Relaxed structures from a DFT study of the intrinsic stacking fault on (111) in a random zinc-blende In0.75Al0.25P alloy

They can include metastable forms and reference structures, such as a clean host or a free molecule. Learned potentials proposed many of the starting structures, and made any amorphous part.

The alloy (18 Al, 54 In and 72 P atoms), relaxed in r2SCAN:
144
Lattice="12.288 -7.0945 0 0 14.189 0 0 -2.3648 20.0864" pbc="T T T"
In 10.179 -5.899 0.401
In 8.175 -2.41 0.399
In 2.095 1.195 0.396
In 0.051 4.748 0.364
In 8.15 4.732 0.431
In 4.039 4.797 0.41
Al 2.13 8.272 0.43
Al 6.053 8.283 0.381
In 0.064 11.779 0.442
Al 4.109 11.76 0.416
In 6.126 1.171 0.498
In 10.28 1.196 0.45
P 4.13 -2.366 2.784
P 2.05 8.14 2.84
P 6.126 8.238 2.763
P 10.248 -5.922 2.947
P 8.235 -2.346 2.936
P 2.197 1.27 2.944
P 0.103 4.796 2.922
P 10.111 1.263 2.988
P 8.157 4.606 2.974
P 3.938 4.682 2.982
P 0.032 11.787 2.971
P 6.143 1.343 3.068
In 2.104 -1.157 3.723
Al 2.031 5.918 3.736
In 6.075 5.876 3.716
In 4.089 9.442 3.711
In 8.15 -4.738 3.771
In 6.15 -1.14 3.752
In 10.295 -1.14 3.8
In 0.052 2.385 3.754
Al 4.109 2.421 3.759
Al 8.179 2.388 3.808
In 10.222 5.855 3.79
In 0.003 9.386 3.819
P 4.088 2.387 6.132
P 1.922 6.019 6.137
P 8.32 2.427 6.2
P 12.261 -4.774 6.284
P 8.093 -4.667 6.332
P 6.182 -1.295 6.297
P 2.07 -1.226 6.26
P 10.376 -1.11 6.348
P 10.231 5.76 6.333
P 6.098 5.943 6.251
P 4.185 9.545 6.275
P 12.206 2.27 6.391
In 6.175 3.539 7.035
In 2.025 3.61 7.047
Al 6.135 -3.54 7.101
In 10.238 -3.514 7.143
In 0.002 -0.07 7.137
In 4.127 0.007 7.066
In 8.222 0.028 7.09
Al 10.268 3.506 7.115
Al 0.029 7.091 7.145
In 4.026 7.135 7.088
In 8.185 7.086 7.114
In 2.028 10.595 7.167
P 6.13 -3.514 9.484
P 10.343 3.595 9.52
P 4.083 0.029 9.599
P 8.201 0.053 9.63
P 1.946 3.59 9.602
P 6.114 3.571 9.576
P 0.142 6.997 9.565
P 8.186 7.109 9.643
P 3.953 7.164 9.64
P 10.397 -3.48 9.688
P 0.032 -0.16 9.68
P 1.931 10.553 9.729
In 8.221 -2.362 10.423
In 10.348 1.181 10.382
Al 12.279 4.68 10.436
Al 2.003 8.258 10.431
In 6.09 8.307 10.424
In 10.292 -5.918 10.457
In 4.051 -2.362 10.455
In 2.028 1.202 10.501
In 6.117 1.219 10.533
Al 0.069 4.745 10.46
In 4.038 4.745 10.477
In 8.209 4.702 10.463
P 12.249 4.75 12.834
P 2.071 8.277 12.817
P 10.255 1.159 12.931
P 0.184 4.63 12.883
P 10.243 -5.94 12.984
P 8.214 -2.368 12.969
P 4.09 -2.173 13.012
P 4.084 4.59 13.032
P 8.015 4.636 13.025
P 6.108 8.287 12.971
P 2.15 1.261 13.062
P 6.006 1.262 13.098
In 2.037 10.661 13.745
In 6.114 -3.51 13.825
In 10.321 -3.546 13.811
In 0.05 0.019 13.832
In 8.142 0.032 13.786
Al 4.063 0.073 13.84
Al 2.114 3.52 13.834
In 10.202 3.552 13.787
In 0.051 7.045 13.752
In 4.069 7.023 13.799
In 8.167 7.067 13.841
Al 6.054 3.533 13.851
P 3.945 0.043 16.238
P 8.147 0.01 16.326
P 2.175 3.491 16.266
P 6.017 3.64 16.255
P 10.224 3.591 16.33
P 0.02 7.056 16.299
P 2.026 10.601 16.306
P 10.293 -3.651 16.376
P 6.125 -3.572 16.357
P 0.022 0.141 16.398
P 4.104 6.941 16.352
P 8.325 7.179 16.391
Al 2.048 1.227 17.078
In 6.045 1.223 17.113
In 10.244 1.185 17.133
Al 4.07 4.701 17.148
Al 10.295 -5.898 17.152
In 8.215 -2.388 17.168
In 4.066 -2.344 17.168
In 0.088 4.677 17.177
In 8.13 4.761 17.169
In 2.082 8.22 17.222
In 6.144 8.223 17.214
In 0.01 11.886 17.176
P 10.259 -5.893 19.535
P 2.076 1.181 19.464
P 4.082 4.838 19.587
P 4.114 -2.532 19.72
P 8.204 -2.367 19.702
P 6.082 1.177 19.658
P 10.246 1.21 19.663
P 12.284 4.72 19.71
P 0.16 4.828 19.723
P 8.017 4.794 19.718
P 2.177 8.188 19.784
P 6.039 8.198 19.767

The alloy (18 Al, 54 In and 72 P atoms), relaxed in r2SCAN:
144
Lattice="12.288 -7.0945 0 0 14.189 0 2.048 1.1824 20.0858" pbc="T T T"
In 8.174 -2.401 0.404
In 2.095 1.191 0.399
In 0.053 4.749 0.365
In 8.149 4.741 0.425
In 4.04 4.79 0.413
Al 2.126 8.268 0.428
Al 6.054 8.284 0.372
In 10.178 8.29 0.403
In 0.068 11.786 0.44
Al 4.109 11.761 0.413
In 6.135 1.174 0.507
In 10.28 1.191 0.452
P 2.045 8.134 2.838
P 6.123 8.235 2.752
P 4.125 11.823 2.783
P 8.233 -2.344 2.94
P 12.391 -2.304 2.923
P 10.25 8.264 2.949
P 2.197 1.263 2.95
P 10.108 1.255 2.989
P 8.155 4.604 2.968
P 3.936 4.674 2.985
P 12.32 4.695 2.97
P 6.142 1.34 3.076
Al 2.029 5.914 3.736
In 6.074 5.874 3.706
In 4.086 9.44 3.699
In 2.102 13.028 3.742
In 12.343 -4.713 3.763
In 6.146 -1.144 3.759
In 10.298 -1.145 3.806
In 12.287 2.292 3.811
Al 4.108 2.417 3.769
Al 8.178 2.387 3.808
In 10.22 5.852 3.787
In 8.147 9.448 3.755
P 4.092 2.386 6.146
P 1.924 6.022 6.135
P 8.318 2.427 6.2
P 6.097 5.948 6.238
P 12.272 -4.77 6.295
P 6.184 -1.298 6.306
P 10.226 5.758 6.329
P 8.094 9.519 6.311
P 4.184 9.553 6.261
P 2.064 12.963 6.284
P 10.387 -1.117 6.355
P 12.199 2.276 6.383
In 6.179 3.55 7.037
In 10.233 -3.529 7.14
In 4.129 0.004 7.084
In 8.233 0.023 7.082
Al 12.324 0.009 7.141
Al 10.26 3.508 7.117
In 2.036 3.62 7.066
In 12.272 7.026 7.148
In 4.029 7.145 7.069
In 8.182 7.09 7.1
Al 6.141 10.637 7.092
In 2.024 10.582 7.171
P 10.329 3.594 9.524
P 6.141 10.641 9.474
P 12.443 -0.078 9.558
P 4.089 0.019 9.621
P 8.218 0.043 9.62
P 1.958 3.612 9.626
P 6.122 3.595 9.579
P 8.174 7.113 9.625
P 3.961 7.177 9.616
P 10.378 -3.504 9.685
P 12.282 6.931 9.693
P 1.926 10.524 9.734
In 8.21 -2.369 10.422
Al 12.324 -2.33 10.409
In 10.357 1.18 10.389
Al 12.277 4.663 10.424
In 4.061 11.789 10.416
In 2.007 1.197 10.462
In 6.146 1.234 10.495
In 8.213 4.73 10.488
In 4.059 4.787 10.494
Al 2.031 8.233 10.476
In 6.089 8.283 10.458
In 10.25 8.261 10.516
P 12.296 -2.378 12.799
P 12.273 4.698 12.814
P 10.291 1.187 12.941
P 2.214 8.161 12.89
P 8.153 -2.369 12.969
P 2.019 1.221 13.006
P 6.141 1.383 13.042
P 6.123 8.145 13.02
P 4.135 11.832 12.959
P 4.202 4.809 13.055
P 8.063 4.802 13.067
P 10.054 8.2 13.063
In 2.057 10.589 13.727
In 10.25 -3.541 13.807
In 4.111 0.035 13.83
In 8.184 0.038 13.79
In 12.362 -0.031 13.793
In 2.071 3.625 13.834
Al 6.12 3.629 13.843
In 10.196 3.58 13.779
Al 4.159 7.066 13.827
Al 8.09 7.077 13.838
In 12.227 7.068 13.784
In 6.138 10.553 13.85
P 5.993 3.597 16.241
P 8.059 7.182 16.246
P 8.178 -0.024 16.331
P 10.197 3.558 16.318
P 4.223 7.043 16.261
P 12.266 7.117 16.329
P 2.05 10.603 16.283
P 10.392 -3.456 16.366
P 12.335 -0.115 16.358
P 4.085 -0.033 16.372
P 2.058 3.713 16.399
P 6.165 10.482 16.39
Al 4.094 4.782 17.079
In 8.095 4.771 17.112
In 10.177 8.311 17.146
In 8.212 -2.411 17.21
Al 12.339 -2.345 17.169
In 6.136 1.213 17.182
In 10.263 1.157 17.153
In 2.043 1.257 17.163
In 12.288 4.724 17.153
In 2.127 8.224 17.16
Al 6.119 8.239 17.158
In 4.121 11.755 17.223
P 12.304 -2.341 19.547
P 4.123 4.726 19.465
P 6.129 8.378 19.593
P 6.173 1.02 19.729
P 2.04 1.18 19.702
P 10.253 1.184 19.69
P 8.133 4.724 19.657
P 12.296 4.756 19.677
P 10.066 8.348 19.701
P 2.206 8.373 19.711
P 4.224 11.731 19.786
P 8.092 11.751 19.763

The alloy (18 Al, 54 In and 72 P atoms), relaxed in r2SCAN:
144
Lattice="12.288 -7.0945 0 0 14.189 0 -2.048 1.1824 20.0829" pbc="T T T"
In 8.169 -2.411 0.397
In 2.094 1.193 0.4
In 10.282 1.191 0.447
In 0.054 4.747 0.363
In 8.143 4.732 0.435
In 4.042 4.798 0.416
Al 2.13 8.267 0.427
Al 6.049 8.282 0.38
In 10.178 8.281 0.404
In 0.066 11.788 0.438
Al 4.111 11.766 0.419
In 6.126 1.178 0.506
P 4.132 -2.363 2.787
P 2.052 8.134 2.834
P 6.127 8.234 2.761
P 8.231 -2.348 2.934
P 0.108 4.789 2.919
P 2.2 1.265 2.95
P 10.108 1.259 2.985
P 8.155 4.604 2.978
P 3.942 4.678 2.988
P 10.251 8.259 2.95
P 0.032 11.791 2.969
P 6.142 1.344 3.077
In 2.104 -1.161 3.735
Al 2.033 5.915 3.733
In 6.076 5.876 3.724
In 4.089 9.442 3.702
In 6.151 -1.139 3.764
In 10.299 -1.146 3.786
In 0.054 2.381 3.758
Al 4.108 2.42 3.773
Al 8.177 2.388 3.814
In 10.22 5.85 3.801
In 0.004 9.385 3.8
In 8.153 9.448 3.763
P 1.924 6.023 6.13
P 4.083 2.388 6.15
P 8.309 2.435 6.208
P 8.098 -4.66 6.321
P 6.185 -1.288 6.312
P 10.386 -1.116 6.331
P -0.022 2.32 6.289
P 10.219 5.758 6.347
P 6.097 5.95 6.26
P 4.186 9.552 6.263
P 2.062 12.959 6.273
P -0.084 9.366 6.368
Al 6.14 -3.544 7.093
In 10.244 -3.515 7.143
In 4.119 0.003 7.084
In 8.245 0.028 7.075
Al 10.271 3.495 7.112
In 2.022 3.622 7.059
In 6.163 3.55 7.06
Al 0.03 7.099 7.124
In 4.021 7.146 7.079
In 8.179 7.104 7.125
In -0.009 14.117 7.144
In 2.024 10.579 7.164
P 6.138 -3.535 9.474
P 10.361 3.564 9.516
P 0.147 7.005 9.538
P 4.075 0.015 9.621
P 8.249 0.047 9.611
P 1.935 3.615 9.616
P 6.099 3.592 9.609
P 3.941 7.179 9.627
P 10.401 -3.476 9.688
P 8.174 7.136 9.656
P 1.927 10.519 9.725
P 0.015 14.025 9.688
In 8.218 -2.365 10.405
In 10.382 1.161 10.437
In 8.244 4.713 10.412
Al 0.004 11.759 10.422
In 4.051 11.786 10.426
In 10.286 -5.903 10.487
In 2.009 1.217 10.481
In 6.158 1.199 10.464
Al 0.051 4.787 10.462
In 4.013 4.788 10.511
Al 1.991 8.229 10.465
In 6.061 8.302 10.466
P 0.021 11.822 12.813
P 8.182 -2.401 12.943
P 0.112 4.816 12.894
P 2.025 8.128 12.881
P 10.219 -5.879 13.023
P 10.432 1.072 13.01
P 6.184 1.187 12.999
P 2.041 1.378 13.03
P 8.205 4.696 12.956
P 5.951 8.204 13.026
P 4.073 11.82 12.973
P 3.96 4.809 13.082
In 10.311 -3.467 13.821
In 0.02 -0.001 13.796
In 4.073 0.034 13.81
In 8.264 -0.027 13.836
In 10.298 3.508 13.786
Al 1.999 3.637 13.802
In 6.088 3.585 13.81
Al 0.101 7.042 13.798
Al 3.98 7.092 13.804
In 8.124 7.095 13.803
In 2.021 10.539 13.756
In 6.127 10.62 13.866
P 1.883 3.597 16.209
P 0.147 7.026 16.238
P 3.959 7.193 16.218
P 4.074 -0.028 16.347
P 10.258 3.518 16.326
P 6.088 3.561 16.344
P 8.16 7.136 16.345
P 2.054 10.474 16.32
P -0.011 14.138 16.344
P 6.282 -3.461 16.408
P 10.268 -3.378 16.39
P 8.238 -0.107 16.395
Al 0.006 4.779 17.083
In 3.979 4.781 17.097
Al 2.024 8.244 17.137
In 10.246 -5.837 17.151
Al 8.249 -2.348 17.169
In 10.341 1.121 17.154
In 2.026 1.215 17.165
In 6.157 1.158 17.172
In 8.187 4.735 17.152
In 6.066 8.306 17.167
In 0.047 11.754 17.236
In 4.085 11.766 17.202
P 8.211 -2.349 19.547
P 0.032 4.728 19.467
P 4.029 4.727 19.647
P 2.034 8.383 19.578
P 2.071 1.022 19.717
P 6.151 1.182 19.704
P 8.196 4.758 19.677
P 5.963 8.34 19.716
P 10.236 8.274 19.692
P -1.884 8.371 19.708
P 0.134 11.733 19.794
P 3.984 11.745 19.758

The alloy (18 Al, 54 In and 72 P atoms), relaxed in r2SCAN:
144
Lattice="12.288 -7.0945 0 0 14.189 0 2.048 1.1824 20.0855" pbc="T T T"
In 8.184 -2.404 0.392
In 2.091 1.197 0.399
In 0.052 4.748 0.375
In 8.15 4.747 0.445
In 4.021 4.789 0.415
Al 2.115 8.266 0.427
Al 6.062 8.287 0.382
In 10.208 8.304 0.395
In 0.067 11.786 0.427
Al 4.109 11.754 0.413
In 6.124 1.173 0.504
In 10.267 1.193 0.454
P 2.041 8.137 2.838
P 6.127 8.238 2.763
P 4.128 11.817 2.783
P 8.238 -2.344 2.927
P 12.392 -2.304 2.93
P 10.263 8.27 2.943
P 2.197 1.265 2.95
P 10.103 1.262 2.991
P 8.157 4.609 2.985
P 3.933 4.677 2.988
P 12.32 4.698 2.957
P 6.142 1.34 3.075
Al 2.028 5.917 3.74
In 6.071 5.876 3.717
In 4.084 9.437 3.707
In 2.103 13.025 3.729
In 12.347 -4.711 3.774
In 6.149 -1.146 3.751
In 10.295 -1.141 3.798
In 12.285 2.297 3.806
Al 4.107 2.418 3.77
Al 8.174 2.39 3.816
In 10.228 5.859 3.788
In 8.157 9.451 3.754
P 4.086 2.383 6.146
P 1.919 6.02 6.138
P 8.309 2.43 6.21
P 12.27 -4.772 6.305
P 6.181 -1.302 6.296
P 10.376 -1.11 6.344
P 10.235 5.762 6.331
P 6.095 5.949 6.253
P 4.182 9.544 6.271
P 8.103 9.526 6.312
P 2.06 12.951 6.269
P 12.193 2.277 6.376
In 10.24 -3.512 7.146
In 4.121 -0.006 7.067
In 8.222 0.024 7.082
Al 12.313 0.01 7.129
In 6.166 3.549 7.05
Al 10.26 3.51 7.116
In 2.033 3.619 7.071
In 4.02 7.137 7.087
In 8.192 7.095 7.096
Al 6.143 10.636 7.088
In 12.288 7.024 7.156
In 2.019 10.575 7.172
P 12.422 -0.072 9.543
P 10.334 3.598 9.523
P 6.148 10.642 9.47
P 4.078 -0.004 9.601
P 8.202 0.043 9.621
P 1.961 3.613 9.631
P 6.108 3.59 9.596
P 8.209 7.129 9.621
P 3.95 7.164 9.637
P 10.4 -3.466 9.692
P 12.321 6.936 9.703
P 1.917 10.514 9.737
In 8.215 -2.368 10.424
Al 12.352 -2.304 10.432
In 10.337 1.183 10.383
Al 12.281 4.668 10.431
In 6.099 8.274 10.416
In 4.052 11.768 10.405
In 2.039 1.209 10.49
In 6.116 1.213 10.482
In 8.212 4.735 10.454
In 4.047 4.775 10.531
Al 1.999 8.222 10.467
In 10.299 8.293 10.475
P 12.439 -2.269 12.833
P 12.27 4.716 12.815
P 10.203 1.193 12.927
P 2.046 8.092 12.869
P 4.101 11.751 12.941
P 8.183 -2.378 12.967
P 2.185 1.28 13.039
P 5.991 1.269 13.022
P 8.035 4.815 13.011
P 6.132 8.11 12.958
P 10.278 8.321 13.004
P 4.091 4.743 13.105
In 12.323 2.328 13.737
In 12.349 -4.635 13.806
In 6.114 -1.158 13.805
In 10.303 -1.206 13.782
In 8.132 2.397 13.793
Al 4.099 2.452 13.847
Al 2.076 5.875 13.791
Al 6.068 5.907 13.847
In 10.214 5.907 13.777
In 4.084 9.351 13.785
In 8.135 9.413 13.831
In 2.054 13.014 13.757
P 4.127 2.522 16.242
P 2.033 5.791 16.225
P 10.358 -1.288 16.35
P 6.161 -1.176 16.338
P 12.35 2.342 16.285
P 8.208 2.371 16.328
P 10.226 5.925 16.319
P 5.996 6.001 16.273
P 4.195 9.372 16.339
P 2.087 13.026 16.313
P 12.258 -4.591 16.362
P 8.03 9.368 16.375
Al 4.066 4.772 17.04
Al 12.344 -2.352 17.123
In 10.277 1.147 17.143
In 2.072 1.263 17.122
In 12.3 4.73 17.149
In 8.102 4.778 17.137
In 8.203 -2.414 17.204
In 6.129 1.211 17.184
In 2.101 8.198 17.16
Al 6.098 8.243 17.183
In 10.198 8.315 17.181
In 4.13 11.767 17.212
P 4.107 4.723 19.444
P 12.319 -2.331 19.518
P 6.128 8.385 19.616
P 6.16 1.013 19.734
P 2.056 1.176 19.672
P 10.244 1.184 19.686
P 8.127 4.734 19.683
P 12.287 4.759 19.679
P 2.188 8.368 19.716
P 10.087 8.358 19.733
P 4.224 11.727 19.781
P 8.096 11.751 19.764

The alloy (18 Al, 54 In and 72 P atoms), relaxed in r2SCAN:
144
Lattice="12.288 -7.0945 0 0 14.189 0 -2.048 1.1824 20.0847" pbc="T T T"
In 8.168 -2.402 0.387
In 2.107 1.186 0.401
In 10.257 1.208 0.438
In 8.139 4.739 0.436
In 0.051 4.757 0.384
In 4.051 4.792 0.423
Al 2.121 8.267 0.436
Al 6.058 8.281 0.376
In 10.193 8.291 0.405
In 0.059 11.781 0.426
Al 4.113 11.754 0.415
In 6.121 1.185 0.503
P 4.128 -2.37 2.784
P 2.047 8.137 2.843
P 6.13 8.237 2.759
P 8.23 -2.342 2.923
P 0.104 4.794 2.938
P 10.256 -5.922 2.951
P 2.202 1.262 2.952
P 10.099 1.265 2.979
P 8.152 4.608 2.977
P 3.944 4.678 2.994
P 0.027 11.788 2.956
P 6.138 1.345 3.073
In 2.099 -1.167 3.728
Al 2.034 5.916 3.741
In 6.077 5.88 3.728
In 4.09 9.438 3.707
In 6.147 -1.142 3.75
In 10.29 -1.138 3.79
In 0.06 2.381 3.768
Al 4.108 2.419 3.776
Al 8.172 2.392 3.813
In 10.222 5.855 3.788
In -0.004 9.387 3.801
In 8.154 9.455 3.757
P 1.928 6.022 6.139
P 4.088 2.385 6.152
P 8.308 2.433 6.207
P 8.105 -4.661 6.314
P 6.185 -1.3 6.296
P 10.376 -1.111 6.336
P -0.014 2.32 6.301
P 10.231 5.76 6.332
P 6.103 5.948 6.263
P 4.188 9.543 6.27
P 2.062 12.953 6.267
P -0.09 9.37 6.37
In 10.246 -3.513 7.145
In 4.124 -0.007 7.067
In 8.226 0.028 7.077
In 6.166 3.548 7.064
Al 10.263 3.505 7.108
In 2.032 3.621 7.071
Al 0.025 7.101 7.119
In 4.029 7.138 7.095
In 8.193 7.1 7.109
Al 6.145 10.637 7.089
In 2.024 10.577 7.165
In -0.003 14.115 7.151
P 6.145 -3.546 9.47
P 10.337 3.59 9.513
P 0.129 7.018 9.531
P 4.079 -0.004 9.6
P 8.206 0.051 9.615
P 1.952 3.616 9.631
P 6.101 3.588 9.613
P 8.201 7.132 9.636
P 3.956 7.166 9.646
P 10.398 -3.469 9.692
P 1.922 10.52 9.729
P 0.022 14.025 9.698
In 8.213 -2.36 10.406
In 10.343 1.181 10.388
In 8.222 4.728 10.442
Al 0.057 4.793 10.438
Al 1.993 8.225 10.439
In 6.097 8.287 10.449
Al -0.008 11.755 10.423
In 4.057 11.772 10.416
In 10.296 -5.898 10.486
In 2.03 1.205 10.466
In 6.119 1.205 10.493
In 4.033 4.776 10.545
P 0.139 4.832 12.843
P 2.03 8.098 12.828
P -0.017 11.793 12.807
P 8.183 -2.362 12.942
P 10.219 1.192 12.935
P 10.285 -5.871 13.019
P 2.179 1.27 13.007
P 6.003 1.252 13.035
P 8.061 4.806 12.993
P 6.131 8.136 13.001
P 4.108 11.756 12.957
P 4.07 4.746 13.126
In 2.042 -1.178 13.737
In 10.287 -1.204 13.801
Al 4.09 2.429 13.818
In 8.146 2.392 13.793
In 0.077 2.461 13.803
Al 2.048 5.916 13.795
Al 6.088 5.893 13.796
In 10.236 5.899 13.789
In 0.048 9.417 13.763
In 4.035 9.35 13.788
In 8.159 9.449 13.84
In 6.128 -1.174 13.852
P 4.106 2.376 16.196
P 6.123 5.931 16.183
P 1.89 6.006 16.234
P 2.055 -1.18 16.287
P 8.247 2.336 16.329
P 10.301 5.927 16.337
P 0.117 9.384 16.321
P 3.927 9.358 16.341
P 8.153 -4.612 16.39
P 6.249 -1.284 16.401
P 10.243 -1.316 16.378
P 0.035 2.538 16.357
In 6.147 1.166 17.141
In 8.185 4.749 17.113
Al 0 4.783 17.113
In 4.012 4.776 17.064
In 10.259 -5.839 17.154
Al 8.232 -2.369 17.163
In 10.31 1.125 17.178
In 2.063 1.204 17.16
Al 2.006 8.24 17.17
In 6.084 8.288 17.162
In 0.053 11.766 17.227
In 4.084 11.765 17.189
P 0.029 4.731 19.498
P 8.216 -2.339 19.551
P 4.037 4.728 19.626
P 2.031 8.381 19.607
P 2.082 1.007 19.715
P 6.134 1.191 19.683
P 8.18 4.773 19.651
P 5.981 8.344 19.717
P 10.246 8.271 19.699
P -1.906 8.382 19.732
P 0.131 11.729 19.791
P 3.991 11.742 19.753

The alloy (18 Al, 54 In and 72 P atoms), relaxed in r2SCAN:
144
Lattice="12.288 -7.0945 0 0 14.189 0 0 -2.3648 20.0842" pbc="T T T"
In 10.189 -5.895 0.411
In 8.17 -2.411 0.386
In 2.098 1.184 0.416
In 8.153 4.749 0.432
In 0.052 4.757 0.37
In 4.034 4.814 0.413
Al 2.128 8.271 0.425
Al 6.049 8.287 0.373
Al 4.109 11.741 0.407
In 0.069 11.771 0.43
In 6.124 1.171 0.513
In 10.273 1.203 0.452
P 4.128 -2.38 2.778
P 2.049 8.136 2.835
P 6.122 8.235 2.756
P 8.23 -2.348 2.924
P 0.101 4.796 2.928
P 10.254 -5.925 2.954
P 2.199 1.261 2.963
P 10.105 1.261 2.989
P 8.159 4.608 2.976
P 3.937 4.684 2.987
P 0.035 11.782 2.96
P 6.141 1.338 3.081
In 2.105 -1.171 3.729
Al 2.029 5.919 3.74
In 6.076 5.876 3.718
In 4.087 9.434 3.713
In 8.149 -4.739 3.757
In 6.146 -1.15 3.753
In 10.288 -1.143 3.795
In 0.055 2.386 3.766
Al 4.109 2.422 3.769
Al 8.176 2.39 3.813
In 10.229 5.851 3.789
In 0.001 9.383 3.808
P 4.089 2.391 6.145
P 1.923 6.027 6.139
P 8.314 2.432 6.208
P 12.267 -4.77 6.298
P 8.1 -4.659 6.315
P 6.182 -1.302 6.3
P 2.066 -1.237 6.268
P 10.371 -1.107 6.342
P 10.234 5.763 6.331
P 6.098 5.951 6.254
P 4.181 9.546 6.276
P 12.197 2.274 6.378
In 6.173 3.55 7.048
Al 6.14 -3.554 7.097
In 10.24 -3.509 7.145
In 0.002 -0.071 7.146
In 4.125 0 7.063
In 8.219 0.027 7.09
Al 10.265 3.511 7.113
In 2.029 3.622 7.06
Al 0.023 7.1 7.131
In 4.026 7.139 7.095
In 8.191 7.098 7.099
In 2.018 10.579 7.175
P 6.138 -3.554 9.48
P 10.341 3.599 9.518
P 0.128 7.012 9.546
P 4.081 0 9.596
P 8.196 0.043 9.632
P 1.953 3.611 9.617
P 6.118 3.586 9.593
P 8.204 7.129 9.623
P 3.955 7.164 9.647
P 10.396 -3.467 9.692
P 0.035 -0.165 9.691
P 1.913 10.515 9.74
In 4.045 -2.412 10.406
In 8.205 -2.373 10.423
In 10.336 1.188 10.378
In 8.224 4.734 10.448
Al 12.281 4.67 10.442
Al 0.063 4.779 10.445
In 10.304 -5.902 10.456
In 2.037 1.209 10.47
In 6.11 1.218 10.502
In 4.046 4.762 10.509
Al 1.993 8.22 10.456
In 6.102 8.273 10.45
P 12.268 4.725 12.835
P 4.087 -2.42 12.941
P 10.207 1.213 12.92
P 0.157 4.803 12.854
P 2.035 8.094 12.85
P 10.293 -5.876 12.979
P 8.172 -2.384 12.965
P 2.182 1.282 13.012
P 5.978 1.282 13.048
P 8.056 4.817 13.001
P 6.142 8.111 13.004
P 4.091 4.722 13.075
In 10.298 -1.194 13.735
In 8.18 -4.781 13.847
In 2.045 -1.151 13.776
In 6.107 -1.154 13.806
In 0.066 2.426 13.833
In 8.131 2.406 13.798
Al 2.1 5.878 13.758
Al 6.067 5.868 13.816
In 10.216 5.922 13.811
In 0.041 9.429 13.754
In 4.064 9.361 13.758
Al 4.064 2.45 13.873
P 2.147 5.845 16.174
P 5.992 5.824 16.217
P 6.151 -1.172 16.34
P 10.3 -1.213 16.286
P 2.065 -1.029 16.339
P 8.175 2.385 16.335
P 3.944 2.46 16.29
P 0.062 9.489 16.306
P 4.105 9.46 16.298
P 8.298 -4.832 16.399
P -0.001 2.259 16.399
P 10.218 6.029 16.368
Al 2.036 1.227 17.106
In 6.051 1.237 17.146
In 10.265 1.186 17.123
Al 4.05 4.731 17.101
Al 10.283 -5.916 17.153
In 4.081 -2.354 17.191
In 8.222 -2.391 17.161
In 0.084 4.702 17.164
In 8.129 4.782 17.162
In 2.091 8.202 17.184
In 6.137 8.203 17.171
In 0.014 11.892 17.172
P 10.265 -5.89 19.543
P 2.075 1.172 19.494
P 4.078 4.853 19.559
P 4.119 -2.547 19.74
P 8.2 -2.361 19.7
P 6.079 1.185 19.69
P 10.242 1.215 19.66
P 0.155 4.839 19.718
P 8.022 4.814 19.717
P 6.04 8.192 19.737
P 0 11.812 19.712
P 2.176 8.174 19.757
